Relaxed structures: Pnma Bi2S3(100) on P213 ZrOS(110)

2 cells of Bi2S3(100) on 2 of ZrOS(110), with [010] along [1-10]; the film is strained by +2.8% and +1.2% in the plane and −1.2% along its normal. The learned potential PET-MAD placed the film on the substrate, for up to three pairs of terminations. DFT then relaxed up to 6 Å on each side of the interface, with the rest of the substrate held and the rest of the film rigid, and the same atoms of each slab alone.

The interface (32 Bi, 40 O, 88 S and 40 Zr atoms), relaxed in r2SCAN+rVV10:
200
Lattice="0 8.0724 0 -11.416 0 0 0 0 56" pbc="T T F"
S -6.292 6.307 6.586
S -0.584 6.307 6.586
S -11.142 2.587 7.08
S -5.434 2.587 7.08
O -9.07 5.165 7.358
O -3.362 5.165 7.358
Zr -6.689 0.52 7.606
Zr -0.981 0.52 7.606
O -8.203 1.991 7.898
O -2.495 1.991 7.898
Zr -7.566 4.045 7.918
Zr -1.858 4.045 7.918
Zr -10.346 5.971 8.629
Zr -4.638 5.971 8.629
O -10.777 8.054 8.627
O -5.069 8.054 8.627
Zr -9.594 1.511 9.332
Zr -3.886 1.511 9.332
O -6.249 4.804 9.295
O -0.541 4.804 9.295
S -8.102 7.425 9.384
S -2.394 7.425 9.384
S -9.03 4.021 10.027
S -3.322 4.021 10.027
S -6.206 2.026 10.634
S -0.498 2.026 10.634
O -9.108 1.268 11.348
O -3.4 1.268 11.348
Zr -6.712 4.633 11.341
Zr -1.004 4.633 11.341
S -10.937 6.715 11.344
S -5.229 6.715 11.344
Zr -7.54 0 11.917
Zr -1.832 0 11.917
O -8.022 6.054 12.109
O -2.314 6.054 12.109
O -10.876 4.036 12.599
O -5.168 4.036 12.599
Zr -10.394 2.018 12.791
Zr -4.686 2.018 12.791
O -6.248 0.764 13.363
O -0.54 0.764 13.363
S -8.089 3.367 13.363
S -2.381 3.367 13.363
Zr -9.584 5.482 13.363
Zr -3.876 5.482 13.363
S -9.035 0 14.032
S -3.327 0 14.032
S -6.181 6.054 14.712
S -0.473 6.054 14.712
Zr -6.73 0.572 15.381
Zr -1.022 0.572 15.381
S -10.943 2.687 15.381
S -5.235 2.687 15.381
O -9.102 5.291 15.381
O -3.394 5.291 15.381
Zr -7.54 4.036 15.953
Zr -1.832 4.036 15.953
O -8.022 2.018 16.145
O -2.314 2.018 16.145
O -10.876 0 16.635
O -5.168 0 16.635
Zr -10.394 6.054 16.827
Zr -4.686 6.054 16.827
Zr -9.584 1.446 17.399
Zr -3.876 1.446 17.399
O -6.248 4.8 17.399
O -0.54 4.8 17.399
S -8.089 7.404 17.399
S -2.381 7.404 17.399
S -9.035 4.036 18.068
S -3.327 4.036 18.068
S -6.181 2.018 18.748
S -0.473 2.018 18.748
O -9.102 1.254 19.417
O -3.394 1.254 19.417
Zr -6.73 4.609 19.417
Zr -1.022 4.609 19.417
S -10.943 6.723 19.417
S -5.235 6.723 19.417
Zr -7.54 0 19.989
Zr -1.832 0 19.989
O -8.022 6.054 20.181
O -2.314 6.054 20.181
O -10.876 4.036 20.672
O -5.168 4.036 20.672
Zr -10.403 2.02 20.849
Zr -4.676 2.03 20.84
O -6.241 0.747 21.417
O -0.554 0.774 21.43
S -8.084 3.368 21.444
S -2.378 3.38 21.437
Zr -3.869 5.48 21.444
Zr -9.567 5.462 21.452
S -3.358 0.015 22.112
S -9.041 8.061 22.163
S -0.456 6.1 22.719
S -6.191 6.045 22.801
Zr -6.672 0.491 23.42
S -10.915 2.679 23.401
S -5.221 2.653 23.411
O -3.399 5.332 23.439
Zr -1.071 0.559 23.46
O -9.097 5.265 23.509
Zr -7.494 4.062 24.115
Zr -1.777 4.142 24.097
O -7.899 1.978 24.176
O -2.214 2.071 24.214
Zr -10.444 6.069 24.838
O -11.028 0.038 24.851
O -5.333 0.007 24.888
Zr -4.675 5.996 24.948
Zr -9.531 1.477 25.17
Zr -3.87 1.497 25.292
O -0.461 4.922 25.399
O -6.275 4.79 25.464
S -2.506 7.498 25.493
S -8.316 7.451 25.814
S -3.346 3.972 26.022
S -9.165 3.701 26.261
S -4.915 1.94 27.673
S -4.863 6.233 27.733
Bi -6.593 4.183 28.116
Bi -6.631 0.038 28.364
S -1.803 0.122 28.75
S -1.775 4.119 28.823
S -8.469 2.13 29.509
S -8.453 6.038 29.496
Bi -2.925 2.114 30.024
Bi -2.969 6.159 29.958
Bi -10.57 0.081 30.382
Bi -10.53 4.115 30.357
S -5.558 4.095 30.571
S -5.552 0.055 30.745
S -0.541 2.072 31.53
S -0.545 6.151 31.505
Bi -7.228 2.099 31.809
Bi -7.209 6.077 31.823
S -9.047 0.049 32.506
S -9.096 4.098 32.544
S -3.417 2.086 33.314
S -3.417 6.122 33.314
Bi -1.64 0.065 33.937
Bi -1.64 4.101 33.937
S -6.286 0.077 34.365
S -6.286 4.113 34.365
S -11.233 2.098 35.135
S -11.233 6.134 35.135
Bi -4.972 2.102 35.517
Bi -4.972 6.138 35.517
Bi -8.973 0.074 35.911
Bi -8.973 4.11 35.911
S -2.713 0.075 36.291
S -2.713 4.111 36.291
S -7.656 2.095 37.066
S -7.656 6.131 37.066
Bi -0.889 2.113 37.493
Bi -0.889 6.149 37.493
S -10.525 0.087 38.114
S -10.525 4.123 38.114
S -4.809 2.106 38.932
S -4.809 6.143 38.932
Bi -6.587 0.093 39.556
Bi -6.587 4.129 39.556
S -1.944 0.074 39.98
S -1.944 4.111 39.98
S -8.414 2.092 40.765
S -8.414 6.128 40.765
Bi -3.256 2.094 41.136
Bi -3.256 6.13 41.136
Bi -10.678 0.077 41.534
Bi -10.678 4.113 41.534
S -5.519 0.076 41.913
S -5.519 4.112 41.913
S -0.576 2.093 42.688
S -0.576 6.129 42.688
Bi -7.341 2.083 43.117
Bi -7.341 6.119 43.117
S -9.123 0.069 43.734
S -9.123 4.105 43.734
S -3.413 2.091 44.549
S -3.413 6.127 44.549
Bi -1.617 0.076 45.207
Bi -1.617 4.112 45.207
S -6.268 0.072 45.608
S -6.268 4.108 45.608
S -11.231 2.089 46.325
S -11.231 6.125 46.325
Bi -4.907 2.092 46.74
Bi -4.907 6.129 46.74
Bi -8.736 0.072 47.271
Bi -8.736 4.108 47.271
S -2.748 0.07 47.549
S -2.748 4.106 47.549
S -7.555 2.088 48.472
S -7.555 6.124 48.472
Bi -0.739 2.093 48.681
Bi -0.739 6.129 48.681
S -10.52 0.072 49.386
S -10.52 4.109 49.386

The strained slab of Pnma Bi2S3(100) alone (32 Bi and 48 S atoms), relaxed in r2SCAN+rVV10:
80
Lattice="0 8.0724 0 -11.416 0 0 0 0 35.84" pbc="T T F"
S -4.77 2.083 7.074
S -4.77 6.12 7.074
Bi -6.416 0.066 7.774
Bi -6.417 4.102 7.773
S -1.818 0.066 8.005
S -1.819 4.102 8.005
S -8.421 2.084 8.905
S -8.421 6.121 8.907
Bi -3.017 2.084 9.196
Bi -3.017 6.12 9.196
Bi -10.596 0.066 9.727
Bi -10.595 4.101 9.728
S -5.504 0.066 10.133
S -5.505 4.102 10.133
S -0.536 2.084 10.852
S -0.536 6.12 10.852
Bi -7.3 2.088 11.254
Bi -7.3 6.124 11.255
S -9.106 0.066 11.909
S -9.106 4.103 11.909
S -3.403 2.068 12.707
S -3.403 6.105 12.707
Bi -1.626 0.047 13.33
Bi -1.626 4.083 13.33
S -6.272 0.059 13.759
S -6.272 4.096 13.759
S -11.219 2.08 14.529
S -11.219 6.117 14.529
Bi -4.958 2.084 14.911
Bi -4.958 6.121 14.911
Bi -8.959 0.056 15.305
Bi -8.959 4.092 15.305
S -2.699 0.057 15.684
S -2.699 4.093 15.684
S -7.642 2.077 16.46
S -7.642 6.113 16.46
Bi -0.875 2.096 16.887
Bi -0.875 6.132 16.887
S -10.51 0.07 17.508
S -10.51 4.106 17.508
S -4.795 2.089 18.326
S -4.795 6.125 18.326
Bi -6.572 0.075 18.95
Bi -6.572 4.111 18.95
S -1.929 0.057 19.373
S -1.929 4.093 19.373
S -8.399 2.074 20.158
S -8.399 6.111 20.158
Bi -3.242 2.077 20.53
Bi -3.242 6.113 20.53
Bi -10.664 0.059 20.928
Bi -10.664 4.096 20.928
S -5.505 0.058 21.306
S -5.505 4.094 21.306
S -0.561 2.075 22.082
S -0.561 6.111 22.082
Bi -7.327 2.065 22.511
Bi -7.327 6.101 22.511
S -9.109 0.051 23.128
S -9.109 4.087 23.128
S -3.399 2.073 23.942
S -3.399 6.109 23.942
Bi -1.602 0.058 24.601
Bi -1.602 4.094 24.601
S -6.254 0.054 25.002
S -6.254 4.09 25.002
S -11.217 2.071 25.718
S -11.217 6.107 25.718
Bi -4.893 2.075 26.134
Bi -4.893 6.111 26.134
Bi -8.722 0.054 26.665
Bi -8.722 4.09 26.665
S -2.734 0.052 26.943
S -2.734 4.088 26.943
S -7.54 2.071 27.866
S -7.54 6.107 27.866
Bi -0.725 2.075 28.075
Bi -0.725 6.111 28.075
S -10.505 0.055 28.78
S -10.505 4.091 28.78
